Relaxed structures: R-3m Sb(0001) on Pnma Ru2Si(010)

10 cells of Sb(0001) on 4 of Ru2Si(010), with [10-10] along [001]; the film is strained by −1.5% and −2.8% in the plane and +2.9% along its normal. The learned potential PET-MAD placed the film on the substrate, for up to three pairs of terminations. DFT then relaxed up to 6 Å on each side of the interface, with the rest of the substrate held and the rest of the film rigid, and the same atoms of each slab alone.

The interface (Ru96Sb80Si48), relaxed in r2SCAN+rVV10:
224
Lattice="0 7.3835 0 -21.0415 0 0 0 0 40.32" pbc="T T F"
Si -20.011 0.624 7.412
Ru -17.485 0.62 7.396
Si -14.751 0.624 7.412
Ru -12.224 0.62 7.396
Si -9.49 0.624 7.412
Ru -6.964 0.62 7.396
Si -4.23 0.624 7.412
Ru -1.704 0.62 7.396
Ru -20.113 3.071 7.395
Si -17.382 3.068 7.412
Ru -14.853 3.071 7.395
Si -12.122 3.068 7.412
Ru -9.592 3.071 7.395
Si -6.861 3.068 7.412
Ru -4.332 3.071 7.395
Si -1.601 3.068 7.412
Ru -18.335 5.284 7.499
Ru -13.074 5.284 7.499
Ru -7.814 5.284 7.499
Ru -2.554 5.284 7.499
Ru -20.963 5.795 7.497
Ru -15.703 5.795 7.497
Ru -10.443 5.795 7.497
Ru -5.182 5.795 7.497
Ru -15.859 1.59 9.45
Ru -10.599 1.59 9.45
Ru -5.338 1.59 9.45
Ru -0.078 1.59 9.45
Ru -18.487 2.105 9.45
Ru -13.227 2.105 9.45
Ru -7.966 2.105 9.45
Ru -2.706 2.105 9.45
Ru -16.636 4.209 9.373
Ru -11.376 4.209 9.373
Ru -6.116 4.209 9.373
Ru -0.855 4.209 9.373
Si -19.477 4.337 9.368
Si -14.217 4.337 9.368
Si -8.957 4.337 9.368
Si -3.696 4.337 9.368
Si -16.848 6.739 9.368
Si -11.588 6.739 9.368
Si -6.328 6.739 9.368
Si -1.067 6.739 9.368
Ru -19.269 6.87 9.375
Ru -14.009 6.87 9.375
Ru -8.748 6.87 9.375
Ru -3.488 6.87 9.375
Ru -17.547 0.469 11.405
Ru -12.286 0.469 11.405
Ru -7.026 0.469 11.405
Ru -1.766 0.469 11.405
Si -19.966 0.735 11.395
Si -14.706 0.735 11.395
Si -9.445 0.735 11.395
Si -4.185 0.735 11.395
Si -17.336 2.959 11.395
Si -12.076 2.959 11.395
Si -6.815 2.959 11.395
Si -1.555 2.959 11.395
Ru -20.177 3.223 11.405
Ru -14.917 3.223 11.405
Ru -9.657 3.223 11.405
Ru -4.396 3.223 11.405
Ru -18.314 5.239 11.381
Ru -13.054 5.239 11.381
Ru -7.793 5.239 11.381
Ru -2.533 5.239 11.381
Ru -20.944 5.837 11.38
Ru -15.684 5.837 11.38
Ru -10.423 5.837 11.38
Ru -5.163 5.837 11.38
Ru -15.843 1.526 13.39
Ru -0.065 1.546 13.382
Ru -10.569 1.593 13.412
Ru -5.305 1.556 13.374
Ru -18.477 2.127 13.373
Ru -13.217 2.149 13.389
Ru -7.939 2.145 13.424
Ru -2.685 2.127 13.385
Ru -0.842 4.139 13.365
Ru -16.634 4.155 13.389
Ru -6.127 4.163 13.391
Si -19.452 4.412 13.368
Si -14.179 4.43 13.406
Si -8.937 4.422 13.421
Si -3.681 4.41 13.374
Si -16.841 6.628 13.38
Si -1.038 6.63 13.355
Si -11.493 6.685 13.391
Si -6.305 6.668 13.389
Ru -19.285 6.917 13.384
Ru -13.991 6.891 13.422
Ru -3.475 6.93 13.387
Ru -11.41 4.249 13.46
Ru -8.761 6.932 13.46
Ru -12.316 0.55 15.311
Ru -18.355 5.269 15.293
Ru -2.509 5.258 15.264
Ru -20.956 5.76 15.279
Ru -5.107 5.76 15.273
Ru -17.6 0.521 15.354
Ru -1.718 0.477 15.354
Ru -6.851 0.574 15.445
Si -17.409 3.021 15.447
Si -1.535 3.025 15.418
Ru -20.162 3.148 15.362
Ru -4.362 3.132 15.387
Ru -14.981 3.152 15.356
Ru -9.702 3.213 15.404
Ru -7.737 5.342 15.36
Ru -15.737 5.802 15.368
Si -20.021 0.646 15.462
Si -14.735 0.636 15.493
Si -4.154 0.649 15.486
Si -12.112 3.038 15.48
Si -6.755 3.109 15.497
Ru -13.129 5.279 15.511
Si -9.218 0.76 15.552
Ru -10.428 5.942 15.562
Si -8.983 4.576 17.196
Ru -15.957 1.597 17.343
Ru -13.317 1.986 17.322
Ru -2.565 1.997 17.319
Si -19.451 4.206 17.328
Si -14.431 4.195 17.348
Si -3.467 4.179 17.316
Si -12.017 6.591 17.294
Si -16.959 6.786 17.303
Si -5.936 6.751 17.303
Si -0.956 6.793 17.322
Ru -10.626 1.235 17.39
Ru -0.051 1.59 17.416
Ru -18.496 2.032 17.371
Ru -7.936 2.25 17.359
Ru -0.891 4.42 17.437
Ru -19.387 6.626 17.389
Ru -3.419 6.596 17.375
Ru -11.425 4.127 17.527
Ru -16.861 4.395 17.476
Ru -5.903 4.394 17.505
Ru -5.134 1.59 17.562
Ru -14.435 6.597 17.741
Ru -8.247 6.75 17.786
Sb -9.647 3.088 19.229
Sb -6.856 1.063 19.446
Sb -19.926 0.55 19.6
Sb -3.303 0.614 19.586
Sb -10.437 7.262 19.626
Sb -15.67 0.558 19.716
Sb -12.956 2.923 19.662
Sb -12.965 5.785 19.827
Sb -17.276 4.081 20.015
Sb -5.042 4.17 20.042
Sb -0.707 4.187 20.004
Sb -8.202 5.523 20.22
Sb -19.53 2.869 21.366
Sb -17.577 6.597 21.401
Sb -0.914 6.728 21.361
Sb -2.792 2.871 21.456
Sb -5.149 6.663 21.484
Sb -11.013 2.059 21.589
Sb -15.251 2.774 21.582
Sb -6.97 2.904 21.745
Sb -17.452 1.568 23.738
Sb -4.915 1.587 23.716
Sb -19.632 5.266 23.72
Sb -15.418 5.286 23.71
Sb -2.784 5.279 23.695
Sb -9.03 1.534 23.837
Sb -13.263 1.558 23.785
Sb -0.659 1.566 23.78
Sb -11.164 5.24 23.757
Sb -6.946 5.252 23.774
Sb -19.582 0.329 25.334
Sb -15.373 0.329 25.334
Sb -11.165 0.329 25.334
Sb -6.957 0.329 25.334
Sb -2.749 0.329 25.334
Sb -17.478 4.021 25.334
Sb -13.269 4.021 25.334
Sb -9.061 4.021 25.334
Sb -4.853 4.021 25.334
Sb -0.644 4.021 25.334
Sb -19.582 2.798 27.659
Sb -15.374 2.798 27.659
Sb -11.166 2.798 27.659
Sb -6.957 2.798 27.659
Sb -2.749 2.798 27.659
Sb -17.478 6.49 27.659
Sb -13.27 6.49 27.659
Sb -9.062 6.49 27.659
Sb -4.853 6.49 27.659
Sb -0.645 6.49 27.659
Sb -17.48 1.554 29.202
Sb -13.272 1.554 29.202
Sb -9.064 1.554 29.202
Sb -4.856 1.554 29.202
Sb -0.647 1.554 29.202
Sb -19.585 5.246 29.202
Sb -15.376 5.246 29.202
Sb -11.168 5.246 29.202
Sb -6.96 5.246 29.202
Sb -2.751 5.246 29.202
Sb -19.582 0.301 31.599
Sb -15.374 0.301 31.599
Sb -11.165 0.301 31.599
Sb -6.957 0.301 31.599
Sb -2.749 0.301 31.599
Sb -17.478 3.993 31.599
Sb -13.269 3.993 31.599
Sb -9.061 3.993 31.599
Sb -4.853 3.993 31.599
Sb -0.645 3.993 31.599
Sb -19.584 2.751 33.147
Sb -15.376 2.751 33.147
Sb -11.167 2.751 33.147
Sb -6.959 2.751 33.147
Sb -2.751 2.751 33.147
Sb -17.48 6.442 33.147
Sb -13.271 6.442 33.147
Sb -9.063 6.442 33.147
Sb -4.855 6.442 33.147
Sb -0.646 6.442 33.147

The strained slab of R-3m Sb(0001) alone (Sb80), relaxed in r2SCAN+rVV10:
80
Lattice="0 7.3835 0 -21.0415 0 0 0 0 26.88" pbc="T T F"
Sb -19.77 0.287 6.798
Sb -15.565 0.288 6.797
Sb -11.356 0.287 6.797
Sb -7.146 0.288 6.798
Sb -2.938 0.287 6.798
Sb -17.667 3.978 6.798
Sb -13.459 3.979 6.798
Sb -9.251 3.979 6.799
Sb -5.042 3.98 6.798
Sb -0.834 3.979 6.8
Sb -19.771 2.741 8.344
Sb -15.562 2.741 8.344
Sb -11.355 2.742 8.345
Sb -7.146 2.742 8.344
Sb -2.939 2.741 8.344
Sb -17.666 6.432 8.344
Sb -13.46 6.433 8.343
Sb -9.25 6.432 8.343
Sb -5.041 6.433 8.344
Sb -0.834 6.434 8.344
Sb -17.668 1.487 10.731
Sb -13.461 1.486 10.732
Sb -9.252 1.486 10.73
Sb -5.045 1.487 10.731
Sb -0.837 1.486 10.731
Sb -19.773 5.178 10.731
Sb -15.565 5.178 10.731
Sb -11.357 5.179 10.731
Sb -7.148 5.178 10.731
Sb -2.94 5.178 10.731
Sb -19.774 0.245 12.269
Sb -15.566 0.245 12.269
Sb -11.357 0.245 12.269
Sb -7.149 0.245 12.269
Sb -2.941 0.245 12.269
Sb -17.67 3.937 12.269
Sb -13.461 3.937 12.269
Sb -9.253 3.937 12.269
Sb -5.045 3.937 12.269
Sb -0.837 3.937 12.269
Sb -19.774 2.714 14.595
Sb -15.566 2.714 14.595
Sb -11.358 2.714 14.595
Sb -7.149 2.714 14.595
Sb -2.941 2.714 14.595
Sb -17.67 6.406 14.595
Sb -13.462 6.406 14.595
Sb -9.254 6.406 14.595
Sb -5.045 6.406 14.595
Sb -0.837 6.406 14.595
Sb -17.673 1.471 16.138
Sb -13.464 1.471 16.138
Sb -9.256 1.471 16.138
Sb -5.048 1.471 16.138
Sb -0.839 1.471 16.138
Sb -19.777 5.163 16.138
Sb -15.568 5.163 16.138
Sb -11.36 5.163 16.138
Sb -7.152 5.163 16.138
Sb -2.944 5.163 16.138
Sb -19.774 0.218 18.535
Sb -15.566 0.218 18.535
Sb -11.357 0.218 18.535
Sb -7.149 0.218 18.535
Sb -2.941 0.218 18.535
Sb -17.67 3.909 18.535
Sb -13.462 3.909 18.535
Sb -9.253 3.909 18.535
Sb -5.045 3.909 18.535
Sb -0.837 3.909 18.535
Sb -19.776 2.667 20.083
Sb -15.568 2.667 20.083
Sb -11.359 2.667 20.083
Sb -7.151 2.667 20.083
Sb -2.943 2.667 20.083
Sb -17.672 6.359 20.083
Sb -13.464 6.359 20.083
Sb -9.255 6.359 20.083
Sb -5.047 6.359 20.083
Sb -0.839 6.359 20.083
